Relaxed structures from a DFT study of the etch step *MoO + *O → MoO2(g) (the Mo is an adatom, and takes O from the terrace) on Mo(110) with 0.9 O per nm² on its terrace

They can include metastable forms and reference structures, such as a clean host or a free molecule. Learned potentials proposed many of the starting structures, and made any amorphous part.

A slab (Mo65O2), relaxed in r2SCAN+rVV10 with the first 32 atoms held:
67
Lattice="10.8912 0 0 -3.6304 10.2683 0 0 0 20" pbc="T T F"
Mo 0.908 1.284 6
Mo 3.63 1.284 6
Mo 6.353 1.284 6
Mo 9.076 1.284 6
Mo 0 3.851 6
Mo 2.723 3.851 6
Mo 5.446 3.851 6
Mo 8.168 3.851 6
Mo -0.908 6.418 6
Mo 1.815 6.418 6
Mo 4.538 6.418 6
Mo 7.261 6.418 6
Mo -1.815 8.985 6
Mo 0.908 8.985 6
Mo 3.63 8.985 6
Mo 6.353 8.985 6
Mo 0 0 8.223
Mo 2.723 0 8.223
Mo 5.446 0 8.223
Mo 8.168 0 8.223
Mo -0.908 2.567 8.223
Mo 1.815 2.567 8.223
Mo 4.538 2.567 8.223
Mo 7.261 2.567 8.223
Mo -1.815 5.134 8.223
Mo 0.908 5.134 8.223
Mo 3.63 5.134 8.223
Mo 6.353 5.134 8.223
Mo -2.723 7.701 8.223
Mo 0 7.701 8.223
Mo 2.723 7.701 8.223
Mo 5.446 7.701 8.223
Mo 3.636 1.271 10.432
Mo -0.034 3.832 10.42
Mo 1.816 6.413 10.44
Mo 0.908 8.995 10.445
Mo 3.643 9.01 10.428
Mo 6.359 8.983 10.45
Mo 0.919 1.279 10.455
Mo 6.344 1.292 10.468
Mo 9.077 1.284 10.454
Mo 2.74 3.838 10.458
Mo 5.44 3.856 10.465
Mo 8.156 3.863 10.459
Mo -0.912 6.407 10.473
Mo 4.544 6.418 10.475
Mo 7.269 6.412 10.451
Mo -1.811 8.981 10.458
Mo 0.007 0.002 12.595
Mo 5.411 0.032 12.6
Mo 7.361 2.533 12.583
Mo -0.902 2.561 12.553
Mo 1.845 2.56 12.567
Mo 0.924 5.038 12.576
Mo 2.721 7.737 12.609
Mo 5.425 7.691 12.604
Mo 8.085 7.749 12.572
Mo -0.888 10.235 12.594
Mo 4.526 10.252 12.565
Mo 4.547 2.573 12.654
Mo 6.393 5.125 12.656
Mo -1.814 5.201 12.694
Mo -0.042 7.725 12.691
Mo 3.554 5.216 12.806
O 4.985 4.178 13.815
O -0.298 6.046 13.969
Mo 1.778 6.41 14.402

A slab (Mo65O2), relaxed in r2SCAN+rVV10 with the first 32 atoms held:
67
Lattice="10.8912 0 0 -3.6304 10.2683 0 0 0 20" pbc="T T F"
Mo 0.908 1.284 6
Mo 3.63 1.284 6
Mo 6.353 1.284 6
Mo 9.076 1.284 6
Mo 0 3.851 6
Mo 2.723 3.851 6
Mo 5.446 3.851 6
Mo 8.168 3.851 6
Mo -0.908 6.418 6
Mo 1.815 6.418 6
Mo 4.538 6.418 6
Mo 7.261 6.418 6
Mo -1.815 8.985 6
Mo 0.908 8.985 6
Mo 3.63 8.985 6
Mo 6.353 8.985 6
Mo 0 0 8.223
Mo 2.723 0 8.223
Mo 5.446 0 8.223
Mo 8.168 0 8.223
Mo -0.908 2.567 8.223
Mo 1.815 2.567 8.223
Mo 4.538 2.567 8.223
Mo 7.261 2.567 8.223
Mo -1.815 5.134 8.223
Mo 0.908 5.134 8.223
Mo 3.63 5.134 8.223
Mo 6.353 5.134 8.223
Mo -2.723 7.701 8.223
Mo 0 7.701 8.223
Mo 2.723 7.701 8.223
Mo 5.446 7.701 8.223
Mo 6.35 1.288 10.449
Mo -0.006 3.813 10.42
Mo 1.811 6.417 10.44
Mo 4.547 6.421 10.445
Mo 7.247 6.419 10.432
Mo 3.65 9.006 10.428
Mo 0.924 1.276 10.459
Mo 3.622 1.289 10.451
Mo 9.075 1.285 10.454
Mo 2.714 3.842 10.473
Mo 5.441 3.853 10.459
Mo 8.161 3.86 10.455
Mo -0.926 6.43 10.458
Mo -1.808 8.982 10.465
Mo 0.906 8.991 10.475
Mo 6.364 8.979 10.468
Mo 10.825 0.083 12.583
Mo 4.61 2.504 12.573
Mo 7.26 2.574 12.595
Mo 9.974 2.571 12.553
Mo 0.811 5.118 12.575
Mo 6.316 5.142 12.594
Mo 9.059 5.16 12.567
Mo 2.756 7.711 12.609
Mo 5.488 7.679 12.6
Mo 1.813 10.245 12.604
Mo 4.527 10.252 12.566
Mo 2.701 0.034 12.656
Mo 1.877 2.591 12.694
Mo 3.666 5.102 12.69
Mo -2.721 7.712 12.654
Mo 0.102 7.656 12.806
O -1.354 8.66 13.815
O 2.169 4.302 13.968
Mo 1.819 6.38 14.403

A slab (Mo65O2), relaxed in r2SCAN+rVV10 with the first 32 atoms held:
67
Lattice="10.8912 0 0 -3.6304 10.2683 0 0 0 20" pbc="T T F"
Mo 0.908 1.284 6
Mo 3.63 1.284 6
Mo 6.353 1.284 6
Mo 9.076 1.284 6
Mo 0 3.851 6
Mo 2.723 3.851 6
Mo 5.446 3.851 6
Mo 8.168 3.851 6
Mo -0.908 6.418 6
Mo 1.815 6.418 6
Mo 4.538 6.418 6
Mo 7.261 6.418 6
Mo -1.815 8.985 6
Mo 0.908 8.985 6
Mo 3.63 8.985 6
Mo 6.353 8.985 6
Mo 0 0 8.223
Mo 2.723 0 8.223
Mo 5.446 0 8.223
Mo 8.168 0 8.223
Mo -0.908 2.567 8.223
Mo 1.815 2.567 8.223
Mo 4.538 2.567 8.223
Mo 7.261 2.567 8.223
Mo -1.815 5.134 8.223
Mo 0.908 5.134 8.223
Mo 3.63 5.134 8.223
Mo 6.353 5.134 8.223
Mo -2.723 7.701 8.223
Mo 0 7.701 8.223
Mo 2.723 7.701 8.223
Mo 5.446 7.701 8.223
Mo 2.699 3.833 10.419
Mo 4.541 6.419 10.426
Mo 7.283 6.415 10.439
Mo 0.915 8.969 10.442
Mo 6.361 9.027 10.419
Mo 0.906 1.288 10.46
Mo 3.638 1.269 10.462
Mo 6.359 1.284 10.482
Mo 9.064 1.303 10.454
Mo 5.439 3.839 10.468
Mo 8.17 3.847 10.45
Mo -0.009 3.854 10.465
Mo -0.908 6.412 10.453
Mo 1.805 6.418 10.451
Mo -1.803 8.982 10.459
Mo 3.632 8.993 10.492
Mo 10.877 0.001 12.555
Mo 9.927 2.545 12.596
Mo 1.83 2.591 12.562
Mo 4.468 2.624 12.638
Mo 9.065 5.115 12.604
Mo 0.884 5.15 12.6
Mo 3.631 5.157 12.605
Mo -2.683 7.666 12.585
Mo 0.055 7.721 12.604
Mo 5.548 7.664 12.568
Mo -0.913 10.264 12.576
Mo 5.376 0.046 12.672
Mo 7.268 2.509 12.667
Mo 6.372 5.136 12.666
Mo 2.667 7.762 12.697
Mo 4.602 10.148 12.71
O 5.839 1.629 13.827
O 4.203 8.472 13.981
Mo 4.64 6.387 14.396

A molecule (MoO2, net moment 2 μB), relaxed in r2SCAN+rVV10:
3
MoO2
Mo 0.208 0.474 0.339
O -1.007 0.631 -0.828
O 0.798 -1.105 0.489

A slab (Mo65O2), relaxed in r2SCAN+rVV10 with the first 32 atoms held:
67
Lattice="10.8912 0 0 -3.6304 10.2683 0 0 0 20" pbc="T T F"
Mo 0.908 1.284 6
Mo 3.63 1.284 6
Mo 6.353 1.284 6
Mo 9.076 1.284 6
Mo 0 3.851 6
Mo 2.723 3.851 6
Mo 5.446 3.851 6
Mo 8.168 3.851 6
Mo -0.908 6.418 6
Mo 1.815 6.418 6
Mo 4.538 6.418 6
Mo 7.261 6.418 6
Mo -1.815 8.985 6
Mo 0.908 8.985 6
Mo 3.63 8.985 6
Mo 6.353 8.985 6
Mo 0 0 8.223
Mo 2.723 0 8.223
Mo 5.446 0 8.223
Mo 8.168 0 8.223
Mo -0.908 2.567 8.223
Mo 1.815 2.567 8.223
Mo 4.538 2.567 8.223
Mo 7.261 2.567 8.223
Mo -1.815 5.134 8.223
Mo 0.908 5.134 8.223
Mo 3.63 5.134 8.223
Mo 6.353 5.134 8.223
Mo -2.723 7.701 8.223
Mo 0 7.701 8.223
Mo 2.723 7.701 8.223
Mo 5.446 7.701 8.223
Mo 3.616 1.245 10.424
Mo 2.71 3.848 10.433
Mo 0 3.851 10.448
Mo 5.446 3.851 10.439
Mo 8.181 3.853 10.433
Mo 7.275 6.456 10.424
Mo 0.916 8.973 10.445
Mo 6.345 8.996 10.445
Mo 0.895 1.286 10.457
Mo 6.341 1.281 10.478
Mo 9.064 1.292 10.466
Mo -0.895 6.416 10.457
Mo 1.827 6.41 10.465
Mo 4.55 6.42 10.478
Mo -1.815 8.985 10.463
Mo 3.631 8.985 10.475
Mo 2.715 0.01 12.551
Mo 1.795 2.589 12.586
Mo 4.435 2.557 12.582
Mo 9.941 2.55 12.593
Mo -1.795 5.112 12.586
Mo 6.457 5.144 12.582
Mo 0.95 5.151 12.592
Mo -2.715 7.691 12.551
Mo 0.018 7.721 12.601
Mo 2.64 7.806 12.592
Mo 4.621 10.163 12.592
Mo 7.243 10.249 12.601
Mo 5.477 0.051 12.716
Mo 7.259 2.544 12.701
Mo 3.633 5.158 12.701
Mo 5.415 7.65 12.716
O 5.768 1.732 14.005
O 5.124 5.969 14.005
Mo 5.446 3.85 14.34

A slab (Mo65O2), relaxed in r2SCAN+rVV10 with the first 32 atoms held:
67
Lattice="10.8912 0 0 -3.6304 10.2683 0 0 0 20" pbc="T T F"
Mo 0.908 1.284 6
Mo 3.63 1.284 6
Mo 6.353 1.284 6
Mo 9.076 1.284 6
Mo 0 3.851 6
Mo 2.723 3.851 6
Mo 5.446 3.851 6
Mo 8.168 3.851 6
Mo -0.908 6.418 6
Mo 1.815 6.418 6
Mo 4.538 6.418 6
Mo 7.261 6.418 6
Mo -1.815 8.985 6
Mo 0.908 8.985 6
Mo 3.63 8.985 6
Mo 6.353 8.985 6
Mo 0 0 8.223
Mo 2.723 0 8.223
Mo 5.446 0 8.223
Mo 8.168 0 8.223
Mo -0.908 2.567 8.223
Mo 1.815 2.567 8.223
Mo 4.538 2.567 8.223
Mo 7.261 2.567 8.223
Mo -1.815 5.134 8.223
Mo 0.908 5.134 8.223
Mo 3.63 5.134 8.223
Mo 6.353 5.134 8.223
Mo -2.723 7.701 8.223
Mo 0 7.701 8.223
Mo 2.723 7.701 8.223
Mo 5.446 7.701 8.223
Mo 3.629 1.275 10.444
Mo 6.355 1.292 10.445
Mo -0.006 3.843 10.448
Mo 2.706 3.823 10.425
Mo 5.463 3.85 10.447
Mo 8.179 3.854 10.45
Mo 0.89 8.986 10.447
Mo 3.647 9.012 10.424
Mo 6.359 8.992 10.448
Mo 0.903 1.277 10.462
Mo 9.08 1.29 10.462
Mo -0.898 6.41 10.478
Mo 1.812 6.396 10.468
Mo 4.542 6.439 10.468
Mo 7.252 6.426 10.477
Mo -1.826 8.981 10.45
Mo 5.418 0.062 12.592
Mo 4.566 2.504 12.591
Mo -0.885 2.602 12.577
Mo 1.818 2.576 12.561
Mo 7.266 2.585 12.597
Mo 3.692 4.998 12.619
Mo 9.062 5.142 12.591
Mo -2.708 7.693 12.59
Mo 2.66 7.838 12.62
Mo 7.238 10.233 12.578
Mo -0.913 10.25 12.596
Mo 4.536 10.258 12.561
Mo 6.425 5.091 12.672
Mo 0.985 5.177 12.684
Mo -0.072 7.744 12.671
Mo 5.367 7.658 12.683
O 5.158 5.995 14.054
O 1.199 6.84 14.053
Mo 3.18 6.419 14.441

A slab (Mo65O2), relaxed in r2SCAN+rVV10 with the first 32 atoms held:
67
Lattice="10.8912 0 0 -3.6304 10.2683 0 0 0 20" pbc="T T F"
Mo 0.908 1.284 6
Mo 3.63 1.284 6
Mo 6.353 1.284 6
Mo 9.076 1.284 6
Mo 0 3.851 6
Mo 2.723 3.851 6
Mo 5.446 3.851 6
Mo 8.168 3.851 6
Mo -0.908 6.418 6
Mo 1.815 6.418 6
Mo 4.538 6.418 6
Mo 7.261 6.418 6
Mo -1.815 8.985 6
Mo 0.908 8.985 6
Mo 3.63 8.985 6
Mo 6.353 8.985 6
Mo 0 0 8.223
Mo 2.723 0 8.223
Mo 5.446 0 8.223
Mo 8.168 0 8.223
Mo -0.908 2.567 8.223
Mo 1.815 2.567 8.223
Mo 4.538 2.567 8.223
Mo 7.261 2.567 8.223
Mo -1.815 5.134 8.223
Mo 0.908 5.134 8.223
Mo 3.63 5.134 8.223
Mo 6.353 5.134 8.223
Mo -2.723 7.701 8.223
Mo 0 7.701 8.223
Mo 2.723 7.701 8.223
Mo 5.446 7.701 8.223
Mo 3.64 1.273 10.446
Mo 2.719 3.807 10.418
Mo 1.806 6.425 10.439
Mo 4.522 6.429 10.448
Mo 6.377 9 10.424
Mo 0.911 1.279 10.462
Mo 6.341 1.285 10.464
Mo 9.078 1.277 10.456
Mo 5.437 3.846 10.475
Mo -0.003 3.857 10.458
Mo 8.17 3.851 10.452
Mo -0.911 6.425 10.451
Mo 7.267 6.421 10.451
Mo -1.806 8.985 10.458
Mo 0.922 8.977 10.464
Mo 3.636 8.985 10.467
Mo 2.748 0.03 12.59
Mo 5.439 0.063 12.588
Mo 7.347 2.513 12.577
Mo -0.894 2.556 12.6
Mo 1.819 2.562 12.557
Mo 0.891 5.136 12.569
Mo 3.534 5.142 12.552
Mo 9.039 5.129 12.597
Mo -2.71 7.683 12.597
Mo 0.003 7.703 12.586
Mo 5.467 7.673 12.615
Mo 4.556 10.249 12.591
Mo 7.261 10.24 12.57
Mo 4.58 2.634 12.7
Mo 6.43 5.068 12.671
Mo 2.672 7.765 12.835
O 4.925 4.383 14.002
Mo 4.417 6.344 14.49
O 3.038 7.534 14.778
